Relaxed structures from a DFT study of the reaction Si-O + HF → Si-F + H-O of one molecule with one Si-O bond in amorphous MgSiO3

They can include metastable forms, forms that only their symmetry keeps from distorting, and reference structures, such as a clean host or a free molecule. Many lattices were held, and may come from another functional. Learned potentials proposed many of the starting structures, and made any amorphous part.

A cell of the film with the gas or its products, at a minimum along the reaction's path (1 F, 1 H, 22 Mg, 66 O and 22 Si atoms), relaxed in r2SCAN+rVV10:
112
Lattice="11.1061 0.2487 0.2754 0.2443 10.8023 -0.1162 0.2695 -0.1148 10.902" pbc="T T T"
O 7.92 10.242 0.09
O 10.145 6.046 0.229
Si 4.979 7.347 0.26
O 5.868 8.683 0.428
O 4.925 2.951 0.488
Si 3.831 1.75 0.694
O 5.781 6.035 0.678
H 10.477 9.348 0.75
O 4.568 0.352 0.796
O 9.132 1.539 0.815
Mg 8.151 8.273 0.791
O 1.305 6.715 0.991
Mg 3.651 9.635 1.21
Mg 7.53 2.815 1.279
O 9.214 3.994 1.325
O 3.704 7.585 1.267
F 9.912 8.317 1.482
Si 9.49 5.538 1.641
Mg 6.45 10.481 1.556
O 8.063 6.358 1.694
O 3.287 5.015 1.752
Si 2.644 6.429 1.886
O 3.124 2.201 2.121
Si 6.562 5.796 2.081
Mg 10.161 2.411 2.216
O 6.486 4.254 2.415
O 2.483 10.55 2.402
O 6.772 1.382 2.481
Mg 4.487 3.778 2.494
O 7.542 9.084 2.64
O 10.238 5.705 3.04
Si 2.101 1.249 3.094
O 5.006 9.434 3.058
O 0.565 1.804 3.166
O 6.036 6.846 3.245
O 2.357 6.816 3.426
Si 6.261 8.511 3.476
O 8.923 2.235 3.776
Si 7.409 1.687 3.918
Mg 3.42 9.992 4.229
O 4.442 4.318 4.419
Mg 0.942 7.745 4.356
O 10.019 7.987 4.355
Mg 8.743 9.417 4.441
O 2.86 1.19 4.534
Si 9.781 6.399 4.467
O 6.412 2.623 4.775
O 1.54 9.555 4.824
O 7.516 0.348 4.906
Mg 2.979 5.539 4.904
O 6.827 8.481 5.006
O 8.447 5.778 5.081
Mg 10.329 1.899 5.162
O 11.097 6.054 5.393
Si 5.418 3.66 5.501
O 1.822 3.957 5.452
Mg 6.671 6.511 5.529
O 10.147 10.544 5.672
O 4.172 9.02 5.768
Si 0.378 4.455 5.922
Si 0.602 10.215 5.935
O 1.99 7.123 5.996
Mg 2.394 2.183 6.114
O 10.286 3.645 6.149
O 0.611 1.025 6.37
O 6.362 4.659 6.358
O 4.426 6.5 6.361
Si 3.407 7.781 6.452
Si 7.437 0.673 6.57
O 4.452 2.841 6.599
Mg 8.356 4.139 6.617
O 5.762 0.642 6.683
Mg 6.034 9.209 6.693
O 8.237 2.014 6.905
O 7.849 10.059 7.239
O 0.53 9.303 7.309
O 6.938 7.184 7.436
O 0.596 5.041 7.478
Mg 0.523 7.175 7.452
Si 4.872 1.606 7.607
O 9.646 7.647 7.555
Mg 9.65 9.611 7.701
O 3.416 0.915 7.874
Mg 5.482 5.851 7.954
O 3.051 8.264 7.975
O 1.982 2.879 8.22
O 8.567 5.303 8.337
Si 8.361 6.931 8.263
Mg 10.614 1.636 8.407
O 5.38 9.464 8.563
Si 0.892 4 8.721
Si 2.344 1.446 9.011
O 5.643 1.941 8.967
O 1.056 0.559 9.116
Si 4.093 8.689 9.135
O 9.406 0.327 9.168
O 5.254 4.501 9.209
O 10.663 3.405 9.295
O 0.804 7.398 9.409
Mg 1.284 9.389 9.364
O 4.705 7.191 9.62
Mg 7.021 9.334 9.59
O 8.154 7.685 9.703
Si 5.908 3.284 9.927
O 1.514 4.882 9.902
Mg 9.078 4.301 9.961
O 3.166 9.37 10.243
O 7.463 3.324 10.348
O 3.002 1.765 10.426
Si 0.836 6.254 10.515
Si 9.345 0.13 10.779
O 10.918 9.984 10.979

A cell of the film after the reaction (1 F, 1 H, 22 Mg, 66 O and 22 Si atoms), relaxed in r2SCAN+rVV10:
112
Lattice="11.1061 0.2487 0.2754 0.2443 10.8023 -0.1162 0.2695 -0.1148 10.902" pbc="T T T"
Si 4.984 7.257 0.235
O 5.914 8.566 0.408
O 4.803 2.917 0.496
F 9.488 9.634 0.479
O 10.014 6.795 0.582
Si 3.749 1.691 0.706
O 5.792 5.946 0.653
Mg 8.146 8.194 0.698
O 4.474 0.293 0.8
O 9.066 1.506 0.839
O 9.12 4.27 0.839
O 1.386 6.76 0.94
O 0.522 10.555 0.904
O 3.767 7.519 1.298
Mg 3.721 9.537 1.264
Mg 7.673 2.87 1.364
H 1.235 10.334 1.54
Si 9.401 5.636 1.571
Mg 6.353 10.568 1.608
O 3.299 4.958 1.735
O 7.989 6.46 1.795
Si 2.671 6.378 1.878
Si 6.525 5.793 2.1
Mg 10.427 1.454 2.204
O 3.123 2.149 2.166
O 6.528 4.252 2.436
O 6.68 1.451 2.526
Mg 4.522 3.707 2.455
O 7.6 9.096 2.535
O 2.602 10.474 2.497
O 10.098 5.507 3.002
O 5.088 9.456 3.04
Si 2.204 1.186 3.191
O 5.979 6.857 3.241
O 0.67 1.69 3.28
O 2.369 6.747 3.412
Si 6.34 8.51 3.424
O 8.981 2.121 3.596
Si 7.457 1.674 3.905
O 10.016 7.908 4.163
Mg 3.493 9.916 4.291
O 4.499 4.234 4.39
Si 9.768 6.326 4.396
Mg 0.95 7.668 4.361
Mg 8.831 9.434 4.405
O 2.994 1.124 4.606
O 1.618 9.473 4.81
O 7.497 0.34 4.897
O 6.633 2.69 4.866
Mg 3.006 5.448 4.879
O 6.911 8.47 4.946
Mg 10.371 1.941 5.056
O 8.445 5.775 5.104
O 10.261 10.682 5.102
O 11.131 6.023 5.267
Si 5.48 3.631 5.5
O 1.823 3.904 5.465
Mg 6.654 6.499 5.494
Si 0.511 10.204 5.716
O 4.238 8.903 5.782
Si 0.373 4.457 5.873
O 10.256 3.677 6.05
O 2.004 7.038 5.963
Mg 2.348 2.11 6.127
O 0.56 0.987 6.307
O 4.429 6.391 6.342
O 6.375 4.663 6.373
Si 3.422 7.678 6.435
Si 7.491 0.613 6.565
O 4.518 2.798 6.574
Mg 8.36 4.141 6.559
O 5.811 0.575 6.749
Mg 6.091 9.131 6.679
O 8.357 1.894 6.994
O 7.983 9.976 7.151
O 11.334 9.531 7.298
O 0.54 5.045 7.43
O 6.912 7.192 7.403
Mg 0.628 7.319 7.482
O 9.696 7.446 7.533
Si 4.839 1.551 7.59
O 3.314 0.986 7.81
Mg 5.511 5.757 7.934
O 2.975 8.106 7.955
Mg 9.563 9.328 8.074
Si 8.334 6.91 8.221
Mg 10.523 1.441 8.319
O 1.903 2.957 8.373
O 8.399 5.288 8.411
O 5.244 9.39 8.492
Si 0.67 4.003 8.694
Si 2.261 1.462 9.012
O 5.504 1.832 9.008
O 1.019 0.497 9.065
O 10.493 3.292 9.08
Si 3.992 8.585 9.111
O 5.307 4.419 9.213
O 9.768 10.893 9.241
O 0.716 7.693 9.504
O 8.211 7.931 9.544
O 4.68 7.112 9.608
Mg 6.789 9.367 9.611
Mg 8.883 4.05 9.829
O 0.944 4.998 9.934
Si 5.842 3.153 9.955
Mg 1.225 9.648 10.062
O 3.176 9.255 10.305
O 7.381 3.043 10.376
O 2.905 1.669 10.455
Si 0.697 6.492 10.568
Si 8.927 0.162 10.835
O 7.622 10.604 10.794

A cell of the film with the gas or its products, at a minimum along the reaction's path (1 F, 1 H, 22 Mg, 66 O and 22 Si atoms), relaxed in r2SCAN+rVV10:
112
Lattice="10.9945 -0.0301 -0.0708 -0.03 10.5955 -0.1813 -0.0711 -0.1812 11.2351" pbc="T T T"
O 2.863 8.238 -0.028
O 4.008 0.118 0.245
Mg 2.632 1.64 0.192
O 4.018 3.31 0.246
Si 1.045 4.531 0.188
F 7.493 8.919 0.27
Si 9.412 3.344 0.536
Mg 6.835 1.694 0.61
O 8.214 4.375 0.879
Si 3.443 9.445 0.91
O 10.448 9.478 0.923
O 10.823 3.937 1.076
O 6.348 5.933 1.103
O 8.978 1.899 1.213
O 1.947 5.43 1.206
O 8.878 6.872 1.41
O 4.777 8.778 1.695
Si 4.23 3.29 1.848
Si 7.857 5.762 1.771
Mg 8.726 8.746 1.838
O 6.712 0.319 1.946
O 2.397 9.964 2.037
Mg 4.76 6.671 2.059
O 2.991 2.286 2.216
O 5.731 2.749 2.233
O 4.196 4.755 2.477
Si 5.923 9.725 2.51
Mg 0.464 10.151 2.568
Si 9.448 1.412 2.809
Si 1.78 5.971 2.757
O 0.514 7.014 2.822
O 0.069 1.534 2.885
O 9.111 10.464 3.025
O 6.942 8.692 3.184
Mg 3.37 0.679 3.308
O 3.048 6.944 3.271
O 7.696 5.308 3.362
Mg 5.842 4.584 3.479
Mg 6.663 1.622 3.7
O 8.551 2.442 3.666
Mg 1.254 2.831 3.703
O 1.57 4.739 3.743
O 5.141 0.033 3.833
O 9.167 7.794 3.962
Si 10.755 7.546 4.081
O 5.364 6.445 4.163
O 0.387 9.153 4.355
Mg 7.28 7.095 4.456
O 2.38 1.53 4.68
Si 3.909 6.966 4.757
Mg 8.418 9.604 4.766
O 6.207 3.297 4.894
Mg 8.372 3.969 4.884
O 0.076 6.628 5.419
O 4.083 8.431 5.389
Mg 5.462 9.966 5.543
O 7.299 0.653 5.558
O 0.324 3.33 5.556
Mg 1.314 5.097 5.698
O 3.171 6.005 5.833
O 10.762 0.74 5.938
O 6.998 8.543 5.906
Si 0.107 9.758 5.95
Si 3.062 1.631 6.115
O 3.869 3.077 6.247
O 7.98 5.884 6.22
Si 5.467 3.304 6.334
O 9.709 9.021 6.274
O 3.983 0.407 6.446
O 8.485 2.984 6.607
Si 0.296 2.166 6.663
Mg 9.678 7.072 6.671
Si 7.605 1.637 6.835
O 1.342 9.436 6.841
O 5.612 4.814 6.936
Mg 3.203 9.297 6.946
O 1.87 1.852 7.212
O 6.121 2.203 7.308
Si 6.94 5.646 7.466
Si 6.645 8.52 7.496
Mg 3.662 5.465 7.661
O 5.506 9.611 7.733
O 1.751 4.676 7.8
O 6.151 7.011 7.905
O 10.73 2.539 8.046
O 10.401 5.801 7.954
O 8.201 0.835 8.107
Mg 9.291 3.907 8.327
O 7.933 8.832 8.467
Mg 2.386 3.042 8.736
Si 0.855 5.71 8.708
O 7.614 4.973 8.761
O 2.055 6.87 8.817
O 3.15 9.22 8.91
O 4.142 4.248 9.14
Si 8.143 10.324 9.09
O 3.864 1.71 9.418
Mg 4.658 -0.133 9.525
Si 2.143 8.268 9.69
Mg 10.797 1.693 9.775
O 0.579 8.652 9.893
O 9.652 -0.163 9.967
Si 4.671 3 10.015
O 9.369 2.981 10.188
O 0.501 5.341 10.245
O 6.968 0.026 10.36
O 6.226 2.887 10.414
O 1.497 3.04 10.579
Mg 6.909 4.728 10.59
Si 10.857 9.776 10.72
H 7.111 9.656 10.947
O 0.877 0.505 10.98

A cell of the film with the gas or its products, at a minimum along the reaction's path (1 F, 1 H, 22 Mg, 66 O and 22 Si atoms), relaxed in r2SCAN+rVV10:
112
Lattice="10.9945 -0.0301 -0.0708 -0.03 10.5955 -0.1813 -0.0711 -0.1812 11.2351" pbc="T T T"
O 2.701 8.252 0.04
Mg 2.709 1.581 0.128
H 6.266 9.367 0.058
Si 1.088 4.489 0.206
O 4.099 3.308 0.262
O 3.992 0.061 0.403
Mg 6.867 1.478 0.513
Si 9.366 3.483 0.545
O 8.296 4.663 0.742
O 6.216 5.982 0.872
Si 3.381 9.373 1.004
O 10.844 3.929 1.1
O 8.538 7.263 1.148
O 10.352 9.59 1.065
O 6.735 10.076 1.113
O 8.878 2.076 1.286
O 2.009 5.342 1.266
Si 7.712 6.01 1.582
Si 4.436 3.112 1.834
O 4.634 8.583 1.81
Mg 4.682 6.457 2.006
Mg 8.611 8.972 1.963
O 5.852 2.317 2.078
O 3.074 2.232 2.189
O 2.418 9.937 2.186
Si 5.897 9.514 2.393
O 4.479 4.529 2.568
Mg 0.55 10.216 2.574
Si 1.735 5.932 2.786
O 0.505 7.012 2.802
O 0.013 1.53 2.938
Si 9.397 1.61 2.857
O 8.688 0.194 3.233
O 7.632 5.568 3.158
O 3.06 6.797 3.28
O 6.891 8.636 3.255
Mg 3.485 0.674 3.365
Mg 1.438 2.815 3.365
O 5.345 0.069 3.604
Mg 6.006 4.636 3.72
Mg 6.822 1.613 3.823
O 8.665 2.727 3.763
O 1.477 4.701 3.773
O 9.185 7.97 3.842
Si 10.74 7.61 4.039
O 5.369 6.423 4.276
O 0.393 9.206 4.325
Mg 7.316 7.114 4.44
O 2.402 1.693 4.624
O 5.975 3.075 4.848
Si 3.906 6.96 4.774
Mg 8.423 9.663 4.863
Mg 9.173 3.963 5.162
O 4.039 8.467 5.308
O -0.015 6.629 5.356
Mg 5.486 9.92 5.427
O 7.32 0.676 5.599
O 0.092 3.46 5.721
Mg 1.293 5.13 5.739
O 10.764 0.779 5.91
O 3.138 6.022 5.856
O 7.036 8.564 5.908
Si 0.164 9.801 5.936
Si 3.056 1.697 6.075
O 4.016 0.461 6.227
O 8.098 5.887 6.171
O 9.787 9.028 6.279
O 3.849 3.118 6.437
Si 5.476 3.207 6.36
Si 0.259 2.184 6.716
O 8.479 3.007 6.696
Mg 9.72 7.107 6.743
O 5.718 4.752 6.835
O 1.445 9.523 6.767
Si 7.639 1.634 6.89
Mg 3.317 9.371 7.012
O 1.852 1.876 7.165
O 6.148 2.157 7.376
Si 7.018 5.616 7.386
Si 6.602 8.502 7.485
Mg 3.76 5.273 7.559
O 5.367 9.508 7.647
O 6.183 6.955 7.804
O 1.807 4.676 7.859
O 8.38 0.778 8.026
O 10.446 5.764 7.956
O 10.749 2.491 8.127
Mg 9.317 3.893 8.412
O 7.862 8.864 8.473
O 7.662 4.983 8.711
Si 0.89 5.711 8.747
Mg 2.451 2.996 8.751
O 1.951 6.96 8.845
O 3.048 9.314 8.996
O 4.221 4.153 9.109
Si 8.072 10.371 9.089
O 3.893 1.617 9.507
Mg 4.777 10.242 9.528
Si 2.041 8.335 9.741
Mg 10.783 1.694 9.866
Si 4.744 2.923 10.027
O 0.46 8.699 9.974
O 9.532 -0.138 10.103
O 6.83 0.271 10.083
O 9.384 3.004 10.222
O 0.539 5.32 10.286
O 6.296 2.895 10.425
Mg 6.834 4.771 10.488
F 5.675 8.647 10.521
O 1.54 3.006 10.601
Si 10.757 9.814 10.822
O 0.825 0.511 11.097

A cell of the film with the gas or its products, at a minimum along the reaction's path (1 F, 1 H, 22 Mg, 66 O and 22 Si atoms), relaxed in r2SCAN+rVV10:
112
Lattice="10.9945 -0.0301 -0.0708 -0.03 10.5955 -0.1813 -0.0711 -0.1812 11.2351" pbc="T T T"
O 2.786 8.208 -0.031
Mg 2.642 1.536 0.087
O 4.136 3.79 0.208
Si 1.089 4.5 0.18
O 4.015 0.028 0.312
Mg 6.834 1.946 0.524
Si 9.443 3.321 0.517
H 6.998 10.456 0.582
O 8.188 4.279 0.89
Si 3.413 9.359 0.946
O 10.466 9.429 0.942
O 10.845 3.919 1.061
O 9.006 1.866 1.172
O 1.956 5.42 1.214
O 6.356 5.875 1.154
F 7.089 8.625 1.242
O 8.939 6.729 1.315
O 6.671 0.254 1.598
O 4.715 8.66 1.743
Si 4.267 3.36 1.76
Si 7.876 5.69 1.783
O 3.066 2.276 1.95
Mg 8.935 8.565 1.905
Mg 4.713 6.585 2.05
O 5.772 2.768 2.134
O 2.391 9.928 2.064
Si 6.021 9.582 2.356
O 4.17 4.698 2.62
Mg 0.521 10.14 2.569
Si 9.423 1.375 2.774
Si 1.746 5.959 2.753
O 0.481 7.006 2.811
O 0.043 1.48 2.899
O 8.988 10.447 2.964
Mg 3.445 0.751 3.121
O 3.018 6.923 3.256
O 7.735 5.304 3.385
O 5.244 0.165 3.517
Mg 5.865 4.596 3.503
O 8.547 2.435 3.619
O 6.741 8.888 3.629
Mg 6.654 1.66 3.738
Mg 1.165 2.833 3.716
O 1.495 4.731 3.73
O 9.135 7.82 3.868
Si 10.721 7.533 4.073
O 5.362 6.441 4.153
O 0.365 9.128 4.327
O 2.457 1.595 4.527
Mg 7.243 7.113 4.546
Si 3.896 6.962 4.728
Mg 8.399 9.62 4.802
O 6.277 3.309 4.893
Mg 8.398 3.938 4.888
Mg 5.536 9.837 5.193
O -0.009 6.593 5.4
O 4.1 8.421 5.355
O 7.315 0.672 5.541
O 0.321 3.296 5.553
Mg 1.284 5.093 5.686
O 3.138 6.002 5.786
O 10.816 0.7 5.93
Si 0.172 9.718 5.938
Si 3.153 1.632 5.966
O 3.924 3.088 6.146
O 7.042 8.541 6.057
O 4.117 0.414 6.22
O 7.979 5.91 6.225
Si 5.509 3.312 6.325
O 9.767 8.986 6.272
Si 0.366 2.119 6.647
O 8.534 2.956 6.618
Mg 9.659 7.066 6.714
O 1.465 9.412 6.747
Si 7.622 1.619 6.845
O 5.639 4.828 6.908
Mg 3.361 9.384 6.977
O 1.973 1.818 7.103
O 6.152 2.22 7.315
Si 6.947 5.662 7.477
Mg 3.647 5.467 7.584
Si 6.572 8.533 7.602
O 1.728 4.69 7.752
O 5.373 9.553 7.831
O 10.396 5.795 7.976
O 6.123 6.989 7.968
O 8.239 0.788 8.085
O 10.851 2.501 8.051
Mg 9.336 3.892 8.306
O 7.817 8.86 8.626
Mg 2.343 3.022 8.689
Si 0.868 5.719 8.696
O 7.662 4.99 8.75
O 2.042 6.902 8.787
O 4.067 4.173 8.952
O 3.068 9.33 8.962
Si 8.043 10.383 9.172
O 3.839 1.72 9.64
Mg 4.726 -0.134 9.667
Si 2.098 8.298 9.677
Mg 10.775 1.646 9.771
O 0.509 8.633 9.865
O 9.572 -0.16 10.049
Si 4.642 3.106 10.002
O 9.392 2.98 10.166
O 0.558 5.312 10.233
O 6.867 0.237 10.327
O 6.218 3.009 10.302
O 1.537 3.006 10.584
Mg 6.955 4.79 10.579
Si 10.812 9.749 10.719
O 0.845 0.464 10.975

A cell of the film after the reaction (1 F, 1 H, 22 Mg, 66 O and 22 Si atoms), relaxed in r2SCAN+rVV10:
112
Lattice="10.9945 -0.0301 -0.0708 -0.03 10.5955 -0.1813 -0.0711 -0.1812 11.2351" pbc="T T T"
O 2.798 8.237 -0.044
Mg 2.612 1.555 0.079
O 4.073 3.764 0.196
Si 1.063 4.508 0.168
O 4.046 0.075 0.341
Mg 6.712 1.86 0.476
Si 9.423 3.302 0.515
O 8.161 4.249 0.896
Si 3.431 9.38 0.937
O 10.468 9.407 0.929
O 10.816 3.937 1.048
O 6.343 5.873 1.14
O 9.049 1.84 1.181
O 1.938 5.427 1.2
F 7.135 8.757 1.21
O 8.914 6.702 1.304
H 7.65 0.033 1.42
O 4.753 8.671 1.704
Si 4.211 3.365 1.754
Si 7.854 5.662 1.777
O 6.854 0.383 1.852
Mg 8.976 8.51 1.91
O 2.986 2.307 1.97
Mg 4.711 6.595 2.038
O 5.698 2.734 2.104
O 2.393 9.924 2.051
Si 6.034 9.593 2.365
O 4.154 4.712 2.602
Mg 0.513 10.129 2.568
Si 1.744 5.971 2.738
Si 9.475 1.381 2.79
O 0.475 7.015 2.805
O 0.091 1.488 2.897
O 9.086 10.428 2.965
Mg 3.419 0.76 3.109
O 3.017 6.939 3.237
O 7.712 5.286 3.379
O 5.194 0.13 3.504
Mg 5.837 4.59 3.504
O 8.57 2.421 3.624
O 6.76 8.88 3.618
Mg 6.66 1.637 3.678
Mg 1.218 2.844 3.684
O 1.5 4.746 3.721
O 9.143 7.803 3.871
O 5.356 6.445 4.138
Si 10.732 7.53 4.082
O 0.381 9.119 4.334
O 2.464 1.592 4.533
Mg 7.242 7.102 4.545
Si 3.891 6.968 4.714
Mg 8.41 9.612 4.799
O 6.266 3.282 4.868
Mg 8.392 3.923 4.88
Mg 5.53 9.836 5.195
O 4.096 8.421 5.348
O 0 6.59 5.405
O 7.316 0.657 5.522
O 0.33 3.293 5.535
Mg 1.284 5.087 5.677
O 3.139 5.999 5.766
O 10.812 0.696 5.926
Si 0.175 9.716 5.941
Si 3.153 1.629 5.972
O 3.921 3.087 6.148
O 7.043 8.531 6.052
O 4.119 0.414 6.228
O 7.978 5.898 6.216
Si 5.51 3.292 6.308
O 9.769 8.981 6.267
Si 0.363 2.12 6.632
O 8.529 2.942 6.609
Mg 9.651 7.063 6.707
Si 7.622 1.601 6.832
O 1.464 9.414 6.756
O 5.643 4.808 6.891
Mg 3.361 9.385 6.979
O 1.966 1.817 7.1
O 6.15 2.201 7.299
Si 6.944 5.648 7.466
Mg 3.647 5.452 7.558
Si 6.562 8.52 7.595
O 1.718 4.705 7.738
O 5.356 9.533 7.816
O 10.847 2.506 8.039
O 10.385 5.802 7.973
O 6.116 6.972 7.952
O 8.231 0.77 8.077
Mg 9.331 3.89 8.297
O 7.792 8.855 8.632
Mg 2.305 3.029 8.68
O 7.654 4.976 8.742
Si 0.862 5.736 8.685
O 2.036 6.919 8.778
O 4.042 4.18 8.945
O 3.061 9.359 8.968
Si 8.002 10.381 9.179
O 3.808 1.718 9.62
Mg 4.733 -0.126 9.655
Si 2.093 8.315 9.667
Mg 10.745 1.639 9.756
O 0.5 8.639 9.85
Si 4.602 3.106 9.99
O 9.533 -0.167 10.064
O 9.365 2.97 10.16
O 0.55 5.327 10.221
O 6.808 0.247 10.301
O 6.174 3.005 10.302
O 1.5 3.01 10.571
Mg 6.95 4.764 10.569
Si 10.794 9.746 10.708
O 0.824 0.464 10.961

A cell of the film after the gas was taken out (22 Mg, 66 O and 22 Si atoms), relaxed in r2SCAN+rVV10:
110
Lattice="10.9945 -0.0301 -0.0708 -0.03 10.5955 -0.1813 -0.0711 -0.1812 11.2351" pbc="T T T"
O 2.757 8.249 -0.014
Mg 2.646 1.608 0.163
Si 1.078 4.504 0.195
O 4.013 0.081 0.32
O 4.053 3.339 0.257
Mg 6.807 1.459 0.544
Si 9.397 3.412 0.555
O 8.318 4.582 0.827
Si 3.411 9.398 0.941
O 6.261 5.895 1.032
O 10.358 9.56 1.02
O 10.852 3.923 1.087
O 1.989 5.396 1.227
O 8.925 1.995 1.276
O 8.563 7.196 1.29
O 6.885 10.351 1.373
Si 7.775 5.915 1.703
O 4.715 8.652 1.705
Si 4.326 3.162 1.842
Mg 4.677 6.532 2.026
Mg 8.599 8.992 1.958
O 5.785 2.453 2.135
O 2.409 9.929 2.102
O 3.016 2.232 2.179
Si 5.931 9.599 2.405
O 4.318 4.591 2.555
Mg 0.516 10.19 2.574
Si 1.74 5.954 2.759
O 0.476 6.999 2.795
O 0.053 1.537 2.922
Si 9.435 1.523 2.862
O 8.953 0.046 3.32
Mg 3.43 0.674 3.301
O 7.709 5.426 3.297
O 3.041 6.876 3.257
O 6.857 8.648 3.284
O 5.274 0.091 3.639
Mg 5.915 4.622 3.579
O 8.598 2.602 3.718
Mg 1.283 2.831 3.679
Mg 6.749 1.636 3.795
O 1.531 4.735 3.756
O 9.155 7.884 3.926
Si 10.727 7.571 4.051
O 5.356 6.422 4.198
O 0.383 9.165 4.327
Mg 7.281 7.12 4.462
O 2.423 1.576 4.654
Si 3.901 6.966 4.746
O 6.156 3.231 4.886
Mg 8.454 9.645 4.877
Mg 8.576 4.077 4.969
O 4.077 8.457 5.308
O 0.018 6.616 5.375
Mg 5.497 9.918 5.404
O 7.305 0.673 5.58
O 0.307 3.338 5.585
Mg 1.298 5.114 5.713
O 3.152 6.028 5.838
O 10.796 0.729 5.94
O 7.03 8.554 5.931
Si 0.175 9.752 5.943
Si 3.093 1.643 6.096
O 8.023 5.866 6.194
O 4.066 0.434 6.322
O 3.872 3.099 6.321
O 9.789 9.007 6.309
Si 5.484 3.267 6.351
O 8.497 3.006 6.633
Si 0.318 2.155 6.679
Mg 9.707 7.077 6.706
O 1.46 9.441 6.757
Si 7.635 1.646 6.863
O 5.657 4.793 6.899
Mg 3.329 9.331 6.988
O 1.899 1.831 7.2
O 6.151 2.197 7.348
Si 6.975 5.623 7.445
Si 6.604 8.506 7.503
Mg 3.715 5.356 7.594
O 5.374 9.502 7.694
O 1.787 4.688 7.832
O 6.169 6.974 7.875
O 10.418 5.765 7.954
O 8.302 0.802 8.061
O 10.762 2.522 8.067
Mg 9.32 3.901 8.354
O 7.862 8.854 8.491
Mg 2.415 3.02 8.745
O 7.644 4.967 8.746
Si 0.87 5.717 8.728
O 1.96 6.954 8.817
O 3.071 9.314 8.968
O 4.182 4.201 9.117
Si 8.025 10.364 9.113
O 3.868 1.677 9.473
Mg 4.736 -0.162 9.597
Si 2.051 8.338 9.704
Mg 10.758 1.696 9.804
O 0.476 8.709 9.942
Si 4.705 2.973 10.032
O 9.504 -0.137 10.089
O 6.746 0.159 10.127
O 9.364 3.003 10.211
O 0.525 5.33 10.267
O 6.256 2.876 10.435
O 1.522 3.023 10.579
Mg 6.906 4.703 10.565
Si 10.75 9.818 10.788
O 0.803 0.525 11.041

A cell of the film with the gas or its products, at a minimum along the reaction's path (1 F, 1 H, 22 Mg, 66 O and 22 Si atoms), relaxed in r2SCAN+rVV10:
112
Lattice="11.1061 0.2487 0.2754 0.2443 10.8023 -0.1162 0.2695 -0.1148 10.902" pbc="T T T"
O 7.791 10.34 0.217
Si 4.945 7.202 0.269
O 10.271 9.707 0.336
O 4.793 2.926 0.518
O 10.057 6.639 0.496
O 5.692 8.6 0.483
Si 3.825 1.622 0.739
O 5.768 5.907 0.7
Mg 8.674 8.407 0.709
O 4.651 0.277 0.817
O 9.308 1.516 0.901
O 9.183 4.149 0.976
O 1.313 6.745 0.976
F 0.806 3.534 1.31
Mg 3.844 9.497 1.282
Mg 7.698 2.759 1.352
O 3.73 7.329 1.373
H 2.105 4.167 1.532
Si 9.438 5.587 1.6
O 2.95 4.759 1.716
O 8.04 6.428 1.745
Mg 6.496 10.48 1.708
Si 2.548 6.334 1.922
Mg 10.505 2.592 2.098
Si 6.59 5.775 2.105
O 3.171 2.074 2.188
O 6.528 4.229 2.438
O 2.612 10.406 2.437
O 6.762 1.423 2.505
Mg 4.537 3.657 2.495
O 7.698 9.014 2.626
O 10.123 5.534 3.044
O 5.16 9.409 3.087
Si 2.165 1.092 3.157
O 0.64 1.619 3.246
O 6.05 6.809 3.274
O 2.331 6.611 3.472
Si 6.412 8.454 3.477
O 8.946 2.366 3.649
Si 7.478 1.74 3.902
O 10.052 7.889 4.263
Mg 3.526 9.887 4.295
O 4.442 4.248 4.409
Mg 0.967 7.656 4.415
Si 9.786 6.305 4.468
Mg 8.852 9.423 4.517
O 2.945 1.062 4.59
O 6.479 2.633 4.811
O 7.557 0.389 4.869
O 1.644 9.446 4.87
Mg 10.374 1.853 5.014
Mg 2.985 5.427 5.041
O 6.94 8.425 5.014
O 8.466 5.73 5.154
O 10.283 10.657 5.213
O 11.136 5.969 5.352
Si 5.424 3.61 5.516
O 1.827 3.842 5.508
Mg 6.694 6.466 5.55
O 4.284 8.868 5.79
Si 0.545 10.168 5.803
Si 0.368 4.367 5.917
O 2.011 7.041 6.031
Mg 2.356 2.036 6.141
O 10.263 3.585 6.077
O 0.604 0.942 6.395
O 6.35 4.623 6.379
O 4.391 6.364 6.426
Si 7.481 0.633 6.538
Si 3.436 7.696 6.493
O 4.478 2.752 6.599
Mg 8.354 4.065 6.598
O 5.805 0.531 6.751
Mg 6.143 9.106 6.762
O 8.227 1.975 6.969
O 8.04 9.982 7.059
Mg 0.545 7.205 7.445
O 11.366 9.488 7.389
O 0.552 4.946 7.476
O 6.911 7.147 7.469
Si 4.845 1.501 7.61
O 9.657 7.455 7.58
O 3.347 0.87 7.854
Mg 5.502 5.741 7.975
O 3.048 8.228 7.983
Mg 9.546 9.371 8.108
Si 8.328 6.885 8.306
Mg 10.59 1.404 8.405
O 1.923 2.811 8.393
O 8.426 5.257 8.476
O 5.361 9.379 8.627
Si 0.737 3.899 8.733
O 5.521 1.814 9.022
Si 2.298 1.329 9.064
O 1.038 0.382 9.199
O 10.532 3.241 9.164
O 5.31 4.401 9.247
Si 4.059 8.596 9.179
O 9.392 0.209 9.333
O 0.844 7.453 9.399
O 4.649 7.062 9.639
O 8.217 7.888 9.638
Mg 8.92 4.004 9.885
Mg 1.182 9.369 9.931
Mg 6.861 9.368 9.853
Si 5.855 3.134 9.974
O 1.125 4.867 9.955
O 7.391 3.022 10.413
O 3.175 9.209 10.372
O 2.981 1.541 10.487
Si 0.758 6.339 10.525
Si 9.566 10.858 10.842
